Relaxed structures from a DFT study of InMe3 adsorbed on bare MgO(100)

They can include metastable forms and reference structures, such as a clean host or a free molecule. Learned potentials proposed many of the starting structures, and made any amorphous part.

A slab (C3H9InMg48O48), relaxed in r2SCAN+rVV10 with the first 32 atoms held:
109
Lattice="11.8655 0 0 0 11.8655 0 0 0 25" pbc="T T F"
O 1.464 1.476 5
O 4.431 1.476 5
O 7.397 1.476 5
O 10.364 1.476 5
Mg 2.948 2.96 5.04
Mg 5.915 2.96 5.04
Mg 8.881 2.96 5.04
Mg 11.847 2.96 5.04
O 1.464 4.442 5
O 4.431 4.442 5
O 7.397 4.442 5
O 10.364 4.442 5
Mg 2.948 5.926 5.04
Mg 5.915 5.926 5.04
Mg 8.881 5.926 5.04
Mg 11.847 5.926 5.04
O 1.464 7.408 5
O 4.431 7.408 5
O 7.397 7.408 5
O 10.364 7.408 5
Mg 2.948 8.892 5.04
Mg 5.915 8.892 5.04
Mg 8.881 8.892 5.04
Mg 11.847 8.892 5.04
O 1.464 10.375 5
O 4.431 10.375 5
O 7.397 10.375 5
O 10.364 10.375 5
Mg 2.948 11.859 5.04
Mg 5.915 11.859 5.04
Mg 8.881 11.859 5.04
Mg 11.847 11.859 5.04
O 2.938 0.003 7.129
O 11.857 0.003 7.138
Mg 1.459 1.481 7.112
Mg 4.433 1.477 7.121
Mg 7.398 1.476 7.116
Mg 10.366 1.477 7.131
O 2.938 2.949 7.137
O 5.914 2.961 7.116
O 8.88 2.958 7.115
O 11.856 2.951 7.142
Mg 1.464 4.441 7.13
Mg 4.433 4.444 7.12
Mg 7.397 4.444 7.118
Mg 10.361 4.445 7.118
O 2.95 5.925 7.118
O 5.914 5.926 7.118
O 8.877 5.929 7.114
O 11.848 5.926 7.116
Mg 1.465 7.408 7.116
Mg 4.433 7.407 7.118
Mg 7.398 7.409 7.118
Mg 10.362 7.409 7.118
O 2.951 8.892 7.115
O 5.915 8.891 7.118
O 8.88 8.892 7.117
O 11.846 8.893 7.117
Mg 1.464 10.373 7.122
Mg 4.436 10.371 7.115
Mg 7.399 10.373 7.118
Mg 10.362 10.373 7.12
O 5.915 11.855 7.114
O 8.882 11.857 7.118
O 4.434 1.467 9.21
O 7.397 1.476 9.234
O 10.36 1.472 9.233
Mg 2.988 2.986 9.229
Mg 5.92 2.957 9.201
Mg 8.871 2.962 9.194
O 1.471 4.446 9.231
O 4.44 4.448 9.234
O 7.395 4.442 9.235
O 10.347 4.459 9.21
Mg 2.947 5.93 9.199
Mg 5.917 5.926 9.201
Mg 8.879 5.928 9.198
Mg 11.844 5.934 9.197
O 1.465 7.41 9.235
O 4.431 7.409 9.236
O 7.397 7.409 9.237
O 10.364 7.411 9.235
Mg 2.949 8.885 9.195
Mg 5.917 8.889 9.201
Mg 8.88 8.89 9.201
Mg 11.849 8.886 9.202
O 1.475 10.372 9.213
O 4.438 10.369 9.236
O 7.398 10.375 9.236
O 10.357 10.366 9.233
Mg 2.982 11.826 9.197
Mg 11.82 11.819 9.233
Mg 5.922 11.858 9.194
Mg 8.876 11.859 9.2
Mg 11.8 3.008 9.254
O 1.465 1.476 9.393
H 10.692 3.027 11.614
In 1.309 1.613 11.686
H 3.639 3.191 11.697
H 0.161 4.203 11.702
H 11.481 11.214 11.665
H 4.103 1.504 11.95
C 11.693 3.21 12.01
H 1.28 10.689 11.964
C 3.345 2.252 12.181
C 0.555 11.477 12.165
H 11.594 3.231 13.1
H 0.334 11.482 13.236
H 3.364 2.446 13.257

A slab (C3H9InMg48O48), relaxed in r2SCAN+rVV10 with the first 32 atoms held:
109
Lattice="11.8655 0 0 0 11.8655 0 0 0 25" pbc="T T F"
O 1.464 1.476 5
O 4.431 1.476 5
O 7.397 1.476 5
O 10.364 1.476 5
Mg 2.948 2.96 5.04
Mg 5.915 2.96 5.04
Mg 8.881 2.96 5.04
Mg 11.847 2.96 5.04
O 1.464 4.442 5
O 4.431 4.442 5
O 7.397 4.442 5
O 10.364 4.442 5
Mg 2.948 5.926 5.04
Mg 5.915 5.926 5.04
Mg 8.881 5.926 5.04
Mg 11.847 5.926 5.04
O 1.464 7.408 5
O 4.431 7.408 5
O 7.397 7.408 5
O 10.364 7.408 5
Mg 2.948 8.892 5.04
Mg 5.915 8.892 5.04
Mg 8.881 8.892 5.04
Mg 11.847 8.892 5.04
O 1.464 10.375 5
O 4.431 10.375 5
O 7.397 10.375 5
O 10.364 10.375 5
Mg 2.948 11.859 5.04
Mg 5.915 11.859 5.04
Mg 8.881 11.859 5.04
Mg 11.847 11.859 5.04
O 2.938 0.003 7.134
O 11.856 0.001 7.141
Mg 1.458 1.473 7.111
Mg 4.434 1.476 7.12
Mg 7.398 1.476 7.115
Mg 10.367 1.476 7.132
O 2.937 2.949 7.13
O 11.857 2.95 7.14
O 5.915 2.963 7.114
O 8.882 2.96 7.118
Mg 1.463 4.444 7.124
Mg 4.435 4.447 7.116
Mg 7.399 4.444 7.118
Mg 10.362 4.444 7.121
O 2.951 5.926 7.116
O 5.915 5.926 7.118
O 8.879 5.926 7.117
O 11.847 5.925 7.118
Mg 1.464 7.409 7.117
Mg 4.433 7.41 7.119
Mg 7.397 7.409 7.118
Mg 10.363 7.408 7.119
O 2.95 8.893 7.118
O 5.914 8.891 7.118
O 8.877 8.889 7.114
O 11.847 8.891 7.117
Mg 1.463 10.376 7.128
Mg 4.434 10.373 7.119
Mg 7.397 10.374 7.118
Mg 10.361 10.372 7.118
O 5.914 11.857 7.116
O 8.88 11.859 7.116
O 4.434 1.482 9.207
O 7.396 1.477 9.233
O 10.361 1.478 9.235
Mg 2.983 2.99 9.199
Mg 5.921 2.959 9.195
Mg 8.875 2.958 9.199
Mg 11.817 3 9.242
O 1.474 4.445 9.218
O 4.438 4.448 9.237
O 7.397 4.442 9.236
O 10.354 4.453 9.228
Mg 2.948 5.932 9.197
Mg 5.917 5.928 9.201
Mg 8.879 5.928 9.2
Mg 11.847 5.932 9.202
O 1.465 7.408 9.236
O 4.431 7.409 9.237
O 7.397 7.409 9.237
O 10.364 7.407 9.235
Mg 2.947 8.888 9.199
Mg 5.916 8.892 9.201
Mg 8.878 8.89 9.197
Mg 11.845 8.884 9.2
O 1.472 10.372 9.226
O 4.439 10.371 9.237
O 7.395 10.376 9.235
O 10.346 10.36 9.212
Mg 2.986 11.832 9.219
Mg 5.92 11.861 9.2
Mg 8.871 11.858 9.194
Mg 11.805 11.809 9.252
O 1.467 1.474 9.392
H 10.89 11.429 11.474
H 11.274 3.525 11.56
In 1.273 1.378 11.684
H 3.734 0.05 11.808
H 0.513 10.562 11.9
H 4.036 1.78 11.998
H 1.018 4.154 11.954
C 11.834 11.501 12.02
C 0.336 3.317 12.105
C 3.348 0.973 12.252
H 11.559 11.596 13.075
H 0.057 3.284 13.161
H 3.365 0.832 13.336

A slab (C3H9InMg48O48), relaxed in r2SCAN+rVV10 with the first 32 atoms held:
109
Lattice="11.8655 0 0 0 11.8655 0 0 0 25" pbc="T T F"
O 1.464 1.476 5
O 4.431 1.476 5
O 7.397 1.476 5
O 10.364 1.476 5
Mg 2.948 2.96 5.04
Mg 5.915 2.96 5.04
Mg 8.881 2.96 5.04
Mg 11.847 2.96 5.04
O 1.464 4.442 5
O 4.431 4.442 5
O 7.397 4.442 5
O 10.364 4.442 5
Mg 2.948 5.926 5.04
Mg 5.915 5.926 5.04
Mg 8.881 5.926 5.04
Mg 11.847 5.926 5.04
O 1.464 7.408 5
O 4.431 7.408 5
O 7.397 7.408 5
O 10.364 7.408 5
Mg 2.948 8.892 5.04
Mg 5.915 8.892 5.04
Mg 8.881 8.892 5.04
Mg 11.847 8.892 5.04
O 1.464 10.375 5
O 4.431 10.375 5
O 7.397 10.375 5
O 10.364 10.375 5
Mg 2.948 11.859 5.04
Mg 5.915 11.859 5.04
Mg 8.881 11.859 5.04
Mg 11.847 11.859 5.04
Mg 1.466 1.476 7.118
Mg 4.431 1.476 7.118
Mg 7.396 1.478 7.118
Mg 10.364 1.477 7.115
O 2.951 2.956 7.114
O 5.914 2.958 7.117
O 8.88 2.96 7.118
O 11.846 2.958 7.116
Mg 1.467 4.439 7.118
Mg 4.432 4.441 7.118
Mg 7.396 4.441 7.121
Mg 10.365 4.445 7.132
O 2.949 5.926 7.116
O 5.915 5.925 7.117
O 8.89 5.936 7.139
O 11.838 5.934 7.141
Mg 1.463 7.407 7.13
Mg 4.43 7.409 7.117
Mg 7.396 7.407 7.123
Mg 10.368 7.402 7.112
O 2.947 8.894 7.118
O 5.914 8.895 7.115
O 8.891 8.882 7.13
O 11.837 8.882 7.136
Mg 1.467 10.377 7.119
Mg 4.43 10.377 7.118
Mg 7.393 10.379 7.116
Mg 10.364 10.377 7.12
O 2.948 11.858 7.118
O 5.913 11.859 7.118
O 8.877 11.859 7.114
O 11.848 11.858 7.116
Mg 8.88 0 9.194
O 1.464 1.474 9.235
O 4.431 1.476 9.237
O 7.397 1.476 9.236
O 10.363 1.475 9.234
Mg 11.849 2.95 9.194
Mg 2.95 2.957 9.197
Mg 5.912 2.958 9.2
Mg 8.881 2.954 9.199
O 1.481 4.425 9.211
O 4.433 4.443 9.235
O 7.388 4.434 9.231
O 10.361 4.439 9.234
Mg 2.956 5.922 9.198
Mg 5.909 5.927 9.202
Mg 8.841 5.896 9.239
O 1.468 7.415 9.228
O 4.432 7.409 9.236
O 7.395 7.419 9.215
Mg 0.008 8.931 9.223
Mg 2.952 8.891 9.2
Mg 5.907 8.892 9.195
Mg 8.849 8.926 9.197
O 1.469 10.383 9.237
O 4.431 10.375 9.237
O 7.392 10.382 9.237
O 10.356 10.378 9.209
Mg 2.948 11.861 9.201
Mg 5.912 11.861 9.201
Mg 11.844 11.864 9.201
Mg 0.031 5.88 9.254
O 10.365 7.41 9.392
H 0.194 4.835 11.566
H 8.282 5.443 11.596
In 10.482 7.231 11.684
H 1.259 6.247 11.764
H 0.074 9.627 11.752
C 0.282 5.827 12.012
H 7.696 7.075 11.957
H 10.231 10.011 11.992
C 8.512 6.374 12.127
C 11.011 9.286 12.223
H 0.26 5.676 13.096
H 8.53 6.114 13.189
H 11.188 9.298 13.302

The free adsorbate (C3H9In), relaxed in r2SCAN+rVV10:
13
C3H9In
In 0.015 -0.011 -0.023
C -1.474 1.567 -0.049
H -1.781 1.787 0.976
H -2.361 1.262 -0.603
H -1.076 2.483 -0.484
C 2.122 0.503 0.018
H 2.343 1.264 -0.731
H 2.755 -0.366 -0.159
H 2.375 0.92 0.994
C -0.634 -2.081 0.005
H -1.068 -2.313 0.98
H -1.407 -2.248 -0.746
H 0.192 -2.768 -0.176
